Relaxed surfaces of MnSnCu4 (F-43m)

Miller indices refer to the conventional cell with roughly a = 6.9 Å. A slab's termination, or an adsorbate's site, needn't be the most stable one. Unless it was free, the lattice is the bulk crystal's, which may come from another functional.

A (110) slab with H added as an adsorbate (32 Cu, 1 H, 8 Mn and 8 Sn atoms, net moment 0.1 μB), relaxed in RPBE with the first 26 atoms held:
49
Lattice="8.666 0 0 2.8887 8.1834 0 0 0 24.2744" pbc="T T F"
Cu 2.394 1.694 6.18
Cu 8.171 5.785 6.18
Cu 8.686 1.551 7.114
Sn 4.414 3.139 7.058
Cu 7.255 3.595 7.113
Cu 5.797 5.643 7.114
Sn 10.191 7.231 7.058
Cu 4.366 7.687 7.113
Mn 9.993 3.997 7.307
Mn 7.104 8.088 7.307
Cu 6.401 1.477 8.15
Cu 3.512 5.569 8.15
Cu 2.051 1.455 8.552
Cu 7.828 5.547 8.552
Cu 4.329 1.53 9.591
Cu 2.89 3.583 9.589
Mn 5.729 4.055 9.572
Cu 10.107 5.621 9.591
Cu 8.668 7.674 9.589
Mn 11.507 8.147 9.572
Sn 8.644 3.053 9.745
Sn 5.756 7.144 9.745
Cu 6.546 1.567 10.73
Cu 3.658 5.659 10.73
Cu 2.213 1.567 11.045
Cu 7.991 5.659 11.045
Sn 4.294 3.051 12.044
Sn 10.091 7.148 12.041
Cu 8.657 1.52 12.202
Cu 7.222 3.578 12.178
Mn 10.038 4.074 12.231
Cu 5.769 5.615 12.187
Cu 4.334 7.669 12.196
Mn 7.181 8.12 12.245
Cu 6.37 1.447 13.21
Cu 3.475 5.55 13.215
Cu 2.053 1.452 13.638
Cu 7.858 5.567 13.606
Mn 5.681 3.995 14.455
Mn 11.446 8.069 14.483
Cu 4.344 1.553 14.637
Cu 2.911 3.585 14.621
Sn 8.764 3.137 14.716
Cu 10.147 5.648 14.734
Sn 5.871 7.228 14.726
Cu 8.704 7.701 14.71
Cu 6.696 1.776 15.579
Cu 3.919 5.707 15.583
H 10.101 7.171 15.583

A (110) slab with H added as an adsorbate (32 Cu, 1 H, 8 Mn and 8 Sn atoms, net moment 0.1 μB), relaxed in RPBE with the first 26 atoms held:
49
Lattice="8.666 0 0 2.8887 8.1834 0 0 0 24.2744" pbc="T T F"
Cu 2.394 1.694 6.18
Cu 8.171 5.785 6.18
Cu 8.686 1.551 7.114
Sn 4.414 3.139 7.058
Cu 7.255 3.595 7.113
Cu 5.797 5.643 7.114
Sn 10.191 7.231 7.058
Cu 4.366 7.687 7.113
Mn 9.993 3.997 7.307
Mn 7.104 8.088 7.307
Cu 6.401 1.477 8.15
Cu 3.512 5.569 8.15
Cu 2.051 1.455 8.552
Cu 7.828 5.547 8.552
Cu 4.329 1.53 9.591
Cu 2.89 3.583 9.589
Mn 5.729 4.055 9.572
Cu 10.107 5.621 9.591
Cu 8.668 7.674 9.589
Mn 11.507 8.147 9.572
Sn 8.644 3.053 9.745
Sn 5.756 7.144 9.745
Cu 6.546 1.567 10.73
Cu 3.658 5.659 10.73
Cu 2.213 1.567 11.045
Cu 7.991 5.659 11.045
Sn 4.288 3.062 12.038
Sn 10.089 7.152 12.067
Cu 8.653 1.496 12.213
Cu 7.246 3.578 12.171
Mn 10.052 4.05 12.214
Cu 5.777 5.6 12.204
Cu 4.346 7.659 12.202
Mn 7.181 8.123 12.239
Cu 6.329 1.484 13.182
Cu 3.492 5.539 13.225
Cu 2.074 1.444 13.634
Cu 7.864 5.549 13.621
Mn 5.719 3.907 14.482
Mn 2.848 8.015 14.506
Cu 2.953 3.555 14.642
Cu 4.357 1.515 14.667
Sn 8.762 3.101 14.702
Cu 10.147 5.568 14.675
Sn 5.898 7.203 14.742
Cu 8.748 7.651 14.655
Cu 6.79 1.614 15.569
Cu 3.919 5.687 15.587
H 10.078 8.075 15.756

A (110) slab with CH3 added as an adsorbate (1 C, 32 Cu, 3 H, 8 Mn and 8 Sn atoms), relaxed in RPBE with the first 26 atoms held:
52
Lattice="8.666 0 0 2.8887 8.1834 0 0 0 24.2744" pbc="T T F"
Cu 2.394 1.694 6.18
Cu 8.171 5.785 6.18
Cu 8.686 1.551 7.114
Sn 4.414 3.139 7.058
Cu 7.255 3.595 7.113
Cu 5.797 5.643 7.114
Sn 10.191 7.231 7.058
Cu 4.366 7.687 7.113
Mn 9.993 3.997 7.307
Mn 7.104 8.088 7.307
Cu 6.401 1.477 8.15
Cu 3.512 5.569 8.15
Cu 2.051 1.455 8.552
Cu 7.828 5.547 8.552
Cu 4.329 1.53 9.591
Cu 2.89 3.583 9.589
Mn 5.729 4.055 9.572
Cu 10.107 5.621 9.591
Cu 8.668 7.674 9.589
Mn 11.507 8.147 9.572
Sn 8.644 3.053 9.745
Sn 5.756 7.144 9.745
Cu 6.546 1.567 10.73
Cu 3.658 5.659 10.73
Cu 2.213 1.567 11.045
Cu 7.991 5.659 11.045
Sn 10.077 7.148 12.036
Sn 4.341 3.085 12.078
Cu 4.331 7.667 12.126
Mn 7.197 8.165 12.145
Cu 8.655 1.514 12.181
Cu 7.212 3.573 12.215
Mn 10.066 4.072 12.186
Cu 5.77 5.594 12.208
Cu 6.392 1.447 13.229
Cu 3.485 5.596 13.242
Cu 2.047 1.433 13.604
Cu 7.855 5.527 13.641
Cu 2.883 3.547 14.514
Mn 2.83 7.971 14.482
Cu 4.35 1.486 14.599
Sn 5.841 7.225 14.59
Cu 8.707 7.637 14.625
Sn 8.745 3.096 14.688
Mn 5.664 3.931 14.724
Cu 10.149 5.609 14.69
Cu 6.813 1.535 15.584
Cu 3.917 5.613 15.634
C 5.195 4.422 16.861
H 6.243 4.646 17.113
H 4.918 3.433 17.252
H 4.605 5.148 17.478

A (110) slab with CH3 added as an adsorbate (1 C, 32 Cu, 3 H, 8 Mn and 8 Sn atoms, net moment 0.1 μB), relaxed in RPBE with the first 26 atoms held:
52
Lattice="8.666 0 0 2.8887 8.1834 0 0 0 24.2744" pbc="T T F"
Cu 2.394 1.694 6.18
Cu 8.171 5.785 6.18
Cu 8.686 1.551 7.114
Sn 4.414 3.139 7.058
Cu 7.255 3.595 7.113
Cu 5.797 5.643 7.114
Sn 10.191 7.231 7.058
Cu 4.366 7.687 7.113
Mn 9.993 3.997 7.307
Mn 7.104 8.088 7.307
Cu 6.401 1.477 8.15
Cu 3.512 5.569 8.15
Cu 2.051 1.455 8.552
Cu 7.828 5.547 8.552
Cu 4.329 1.53 9.591
Cu 2.89 3.583 9.589
Mn 5.729 4.055 9.572
Cu 10.107 5.621 9.591
Cu 8.668 7.674 9.589
Mn 11.507 8.147 9.572
Sn 8.644 3.053 9.745
Sn 5.756 7.144 9.745
Cu 6.546 1.567 10.73
Cu 3.658 5.659 10.73
Cu 2.213 1.567 11.045
Cu 7.991 5.659 11.045
Sn 10.09 7.147 12.049
Sn 4.295 3.042 12.064
Cu 8.643 1.513 12.204
Cu 7.238 3.581 12.161
Mn 1.425 4.038 12.226
Cu 5.781 5.623 12.166
Cu 4.322 7.657 12.194
Mn 7.166 8.174 12.215
Cu 6.295 1.525 13.232
Cu 3.531 5.446 13.234
Cu 2.118 1.501 13.583
Cu 7.874 5.575 13.594
Mn 5.748 4.039 14.429
Mn 11.484 8.102 14.447
Cu 10.159 5.647 14.614
Cu 8.712 7.704 14.603
Sn 8.746 3.162 14.664
Sn 5.894 7.208 14.659
Cu 4.384 1.605 14.886
Cu 2.989 3.6 14.882
Cu 6.863 1.62 15.576
Cu 3.832 5.917 15.58
C 3.567 2.536 16.657
H 3.627 1.473 16.956
H 2.557 2.852 16.972
H 4.31 3.099 17.231

A (110) slab (32 Cu, 8 Mn and 8 Sn atoms), relaxed in RPBE with the first 26 atoms held:
48
Lattice="8.666 0 0 2.8887 8.1834 0 0 0 24.2744" pbc="T T F"
Cu 2.394 1.694 6.18
Cu 8.171 5.785 6.18
Cu 8.686 1.551 7.114
Sn 4.414 3.139 7.058
Cu 7.255 3.595 7.113
Cu 5.797 5.643 7.114
Sn 10.191 7.231 7.058
Cu 4.366 7.687 7.113
Mn 9.993 3.997 7.307
Mn 7.104 8.088 7.307
Cu 6.401 1.477 8.15
Cu 3.512 5.569 8.15
Cu 2.051 1.455 8.552
Cu 7.828 5.547 8.552
Cu 4.329 1.53 9.591
Cu 2.89 3.583 9.589
Mn 5.729 4.055 9.572
Cu 10.107 5.621 9.591
Cu 8.668 7.674 9.589
Mn 11.507 8.147 9.572
Sn 8.644 3.053 9.745
Sn 5.756 7.144 9.745
Cu 6.546 1.567 10.73
Cu 3.658 5.659 10.73
Cu 2.213 1.567 11.045
Cu 7.991 5.659 11.045
Sn 4.303 3.056 12.043
Sn 10.084 7.149 12.046
Cu 8.659 1.523 12.194
Cu 7.226 3.581 12.19
Mn 10.062 4.051 12.214
Cu 5.771 5.616 12.191
Cu 4.336 7.673 12.193
Mn 7.171 8.142 12.218
Cu 6.371 1.469 13.223
Cu 3.49 5.551 13.225
Cu 2.068 1.475 13.632
Cu 7.842 5.568 13.629
Mn 5.668 3.991 14.475
Mn 11.445 8.089 14.486
Cu 8.697 7.686 14.647
Cu 4.352 1.55 14.671
Sn 8.749 3.138 14.722
Cu 2.923 3.593 14.66
Cu 10.129 5.639 14.66
Sn 5.857 7.227 14.723
Cu 6.744 1.673 15.593
Cu 3.847 5.771 15.595
